Relaxed point defects in AsS2 (P21)

Each is one defect in a periodic cell, named by the atoms that it adds and removes. Nearby atoms may have rearranged, and its site needn't be the most stable one. Unless it was free, the lattice is the bulk crystal's, which may come from another functional.

One interstitial H atom (As24HS48, charge +1), loosely relaxed in r2SCAN+rVV10:
73
Lattice="0 -10.0069 0 -9.3776 0 7.586 -12.0844 0 -7.638" pbc="T T T"
S -12.014 -7.162 -6.877
As -11.833 -4.951 -6.755
S -10.647 -9.936 -5.946
S -9.753 -1.75 -5.731
S -8.293 -7.066 -5.24
S -13.19 -2.119 -5.058
S -14.602 -5.164 -5.033
As -12.684 -9.969 -4.774
H -9.539 -4.619 -4.716
S -10.847 -4.935 -4.346
As -10.264 -7.13 -4.018
As -16.145 -2.028 -3.592
As -8.987 -1.961 -3.545
S -15.606 -9.874 -3.342
S -8.441 -9.827 -3.279
As -13.858 -4.884 -2.852
As -6.63 -4.933 -2.846
S -6.093 -7.087 -2.617
S -13.228 -7.023 -2.62
S -11.868 -0.204 -2.615
S -4.69 -0.183 -2.584
S -18.15 -2.069 -2.418
S -11.002 -2.037 -2.401
S -3.877 -2.043 -2.382
S -16.654 -6.809 -1.916
S -9.464 -6.814 -1.858
S -15.861 -4.94 -1.684
S -8.673 -4.94 -1.694
As -14.731 -9.85 -1.209
As -7.575 -9.851 -1.131
S -14.436 -2.059 -0.857
S -7.297 -2.07 -0.846
As -19.437 -7.192 -0.613
As -12.307 -7.081 -0.495
As -5.154 -7.1 -0.497
S -19.244 -4.942 -0.296
S -11.99 -4.866 -0.168
S -4.897 -4.874 -0.201
S -16.618 -9.864 0.133
S -9.472 -9.886 0.188
S -2.312 -9.883 0.164
As -16.356 -2.073 0.461
As -9.221 -2.106 0.48
As -2.072 -2.097 0.472
S -7.068 -7.075 0.828
S -14.207 -7.029 0.842
As -6.771 -4.853 1.158
As -13.852 -4.812 1.181
S -12.856 -9.928 1.66
S -5.711 -9.949 1.676
S -12.024 -1.775 1.853
S -4.857 -1.785 1.873
S -10.487 -7.053 2.375
S -3.319 -7.033 2.374
S -9.664 -5.193 2.548
S -16.871 -5.2 2.555
S -15.423 -2.067 2.579
S -8.272 -2.117 2.589
As -14.876 -9.922 2.845
As -7.732 -9.971 2.865
S -13.026 -4.865 3.327
S -5.898 -4.883 3.29
As -5.338 -7.048 3.52
As -12.467 -7.03 3.571
As -11.247 -2.038 4.031
S -10.68 -9.888 4.275
As -8.764 -4.961 4.662
S -8.29 -7.137 4.927
S -6.917 -0.227 5.019
S -11.653 -6.77 5.755
S -10.777 -4.928 5.946
As -9.808 -9.879 6.398
S -9.513 -2.087 6.746

One interstitial H atom (As24HS48, charge -1), loosely relaxed in r2SCAN+rVV10:
73
Lattice="0 -10.0069 0 -9.3776 0 7.586 -12.0844 0 -7.638" pbc="T T T"
S -11.941 -7.067 -6.836
As -11.608 -4.863 -6.473
S -10.646 -9.965 -5.952
S -9.834 -1.818 -5.735
S -8.226 -7.081 -5.196
S -14.548 -5.155 -5.097
S -13.234 -2.087 -5.055
As -12.678 -9.946 -4.784
S -10.786 -4.89 -4.317
As -10.227 -7.046 -4.042
As -9.049 -2.074 -3.552
As -16.195 -1.992 -3.612
S -8.487 -9.92 -3.32
S -15.622 -9.845 -3.334
As -13.722 -4.935 -2.933
As -6.526 -4.967 -2.776
S -13.234 -7.088 -2.684
S -4.741 -0.291 -2.593
S -11.878 -0.209 -2.622
S -6.061 -7.12 -2.531
S -11.068 -2.068 -2.398
S -3.898 -2.139 -2.393
S -18.203 -1.982 -2.441
S -16.584 -6.762 -1.937
S -9.462 -6.779 -1.855
S -15.752 -4.911 -1.739
S -8.614 -4.936 -1.644
As -14.774 -9.867 -1.202
As -7.583 -9.872 -1.198
S -14.5 -2.092 -0.899
S -7.269 -2.075 -0.815
As -19.366 -7.102 -0.556
As -12.314 -7.136 -0.529
As -5.089 -6.964 -0.4
S -4.87 -4.794 -0.266
S -19.067 -4.899 -0.164
S -12.06 -4.919 -0.225
S -16.66 -9.913 0.146
S -9.472 -9.896 0.127
S -2.363 -9.886 0.159
As -16.423 -2.139 0.415
As -9.176 -2.096 0.53
As -2.095 -2.101 0.464
S -14.266 -7.111 0.746
S -7.048 -7.045 0.91
As -13.931 -4.908 1.146
As -7.019 -4.824 1.353
S -13.019 -0.109 1.608
S -5.694 -9.856 1.663
H -11.287 -8.67 1.824
S -12.08 -1.902 1.856
S -4.899 -1.723 1.858
S -10.779 -7.429 2.051
S -3.302 -7.001 2.346
S -9.21 -4.918 2.524
S -16.752 -5.241 2.622
S -15.538 -2.184 2.562
S -8.27 -1.972 2.639
As -7.719 -9.823 2.834
As -14.982 -0.037 2.859
S -12.965 -4.974 3.228
S -5.791 -4.791 3.309
As -12.536 -7.166 3.484
As -5.32 -6.971 3.524
As -11.257 -2.091 4.034
S -10.757 -9.922 4.278
As -8.645 -4.844 4.673
S -8.159 -7.052 4.961
S -6.918 -0.112 5.004
S -11.516 -6.852 5.552
S -10.78 -4.97 5.724
As -9.864 -9.847 6.388
S -9.549 -2.059 6.734

One interstitial H atom (As24HS48, atomic moments summing to 0.7 μB), loosely relaxed in r2SCAN+rVV10:
73
Lattice="0 -10.0069 0 -9.3776 0 7.586 -12.0844 0 -7.638" pbc="T T T"
S -11.965 -7.08 -6.838
As -11.63 -4.874 -6.466
S -10.657 -9.983 -5.965
S -9.83 -1.83 -5.752
S -8.246 -7.102 -5.2
S -14.537 -5.208 -5.116
S -13.238 -2.118 -5.079
As -12.686 -9.977 -4.795
S -10.809 -4.921 -4.315
As -10.26 -7.08 -4.049
As -9.051 -2.082 -3.568
As -16.185 -2.03 -3.619
S -15.628 -9.88 -3.359
S -8.512 -9.923 -3.331
As -13.737 -4.95 -2.951
As -6.623 -4.953 -2.842
S -13.256 -7.117 -2.697
S -6.064 -7.099 -2.572
S -4.765 -0.254 -2.604
S -11.892 -0.244 -2.633
S -18.203 -2.03 -2.458
S -11.07 -2.098 -2.419
S -3.905 -2.094 -2.412
S -16.588 -6.798 -1.94
S -9.494 -6.824 -1.862
S -8.656 -4.972 -1.662
S -15.759 -4.943 -1.75
As -14.781 -9.876 -1.222
As -7.638 -9.867 -1.205
S -14.483 -2.089 -0.897
S -7.331 -2.073 -0.837
As -12.393 -7.174 -0.571
As -19.405 -7.122 -0.553
As -5.1 -7.058 -0.45
S -12.091 -4.955 -0.233
S -19.097 -4.922 -0.186
S -4.831 -4.854 -0.183
S -16.667 -9.92 0.12
S -9.534 -9.888 0.125
S -2.342 -9.894 0.154
As -16.408 -2.138 0.416
As -2.085 -2.115 0.442
As -9.242 -2.088 0.498
S -14.307 -7.111 0.767
S -7.024 -7.029 0.857
As -13.981 -4.897 1.096
As -6.743 -4.812 1.221
S -12.955 -9.981 1.638
S -5.699 -9.914 1.638
S -12.073 -1.804 1.834
S -4.891 -1.771 1.842
S -10.816 -7.134 2.08
S -3.281 -7.062 2.335
S -15.492 -2.149 2.542
H -10.298 -8.288 2.578
S -16.821 -5.238 2.589
S -9.272 -4.964 2.563
S -8.297 -2.013 2.601
As -14.967 -10 2.829
As -7.705 -9.884 2.829
S -13.063 -4.914 3.217
S -5.765 -4.842 3.3
As -12.63 -7.091 3.533
As -5.291 -7.019 3.519
As -11.272 -2.053 4.004
S -10.764 -9.892 4.291
As -8.722 -4.868 4.71
S -8.22 -7.052 4.954
S -6.915 -0.162 4.99
S -11.608 -6.799 5.61
S -10.839 -4.935 5.786
As -9.839 -9.858 6.399
S -9.536 -2.069 6.714
